Ce6Ge3Br4Cl2 (C2/m)

Ce6Ge3Br4Cl2 was built from La2GeBr2 (P-3m1; itself a constructed crystal) by replacing La by Ce, then replacing 33.3% of the Br by Cl in an ordered pattern.

Method
The geometry is from rev-vdW-DF2 (VASP, 500 eV cutoff) under symmetry constraints. Values from r2SCAN+D3(BJ) (VASP) follow a separate relaxation.

Computing times, on virtual CPUs of a shared Intel Xeon server
Method | k-points | One run
rev-vdW-DF2 (VASP) | 5×5×3 | 50 min on 16 CPUs
r2SCAN+D3(BJ) (VASP) | 5×5×3 | 35 min on 16 CPUs
HSE12 (VASP) | 3×3×2 | 71 min on 16 CPUs
HSE06+D3(BJ) (VASP) | 3×3×2 | 1.7 h on 16 CPUs
One run is the wall time to compute the 15-atom cell from scratch, at fixed geometry with those k-points, plus any analysis of its bands, orbitals and charges, which differs between methods.

The formation energy's elemental references include the Br2 molecule. The density of states is a broadened average over interpolated bands, and can be 20% or more from the value at the Fermi level itself. The spins were started parallel, and another order may lie lower. The k-mesh alone can make changes of about 3% in the density of states, so its trend here is hardly resolved. A review of the runs doubts the density of states, as the average over energy may be far from the value at the Fermi level itself, and can even change the other way.

Structure
The crystal is monoclinic (C2/m). Its primitive cell in extended XYZ format, in Å:
15
Lattice="0.0024 7.3117 0.0133 -6.3285 3.6538 0.0265 -0.0314 0.0181 9.727" pbc="T T T"
Ge -6.315 3.676 0.027
Ge -2.122 3.633 0.013
Ge -4.217 7.31 0.027
Br -0.039 2.487 6.278
Br -4.28 9.757 6.304
Br -4.186 4.882 3.476
Br -2.099 8.498 3.476
Cl -2.136 6.109 6.479
Cl -6.33 8.53 3.301
Ce -6.323 6.113 1.717
Ce -2.079 6.076 1.682
Ce -4.233 9.732 1.717
Ce -4.233 4.907 8.063
Ce -0.059 4.909 8.072
Ce -2.144 8.526 8.063

Properties
Formation energy (eV/atom): rev-vdW-DF2 gives −1.509, r2SCAN+D3(BJ) gives −1.697
Spin moment per atom (μB): rev-vdW-DF2 gives 0.36, r2SCAN+D3(BJ) gives 0.40
Volume per atom (Å³): rev-vdW-DF2 gives 30.01, r2SCAN+D3(BJ) gives 30.45
Density of states within 0.4 eV of E_F (states/eV per atom): rev-vdW-DF2 gives 2.90

It has no band gap in rev-vdW-DF2, and the states at the Fermi level are mainly Ce f.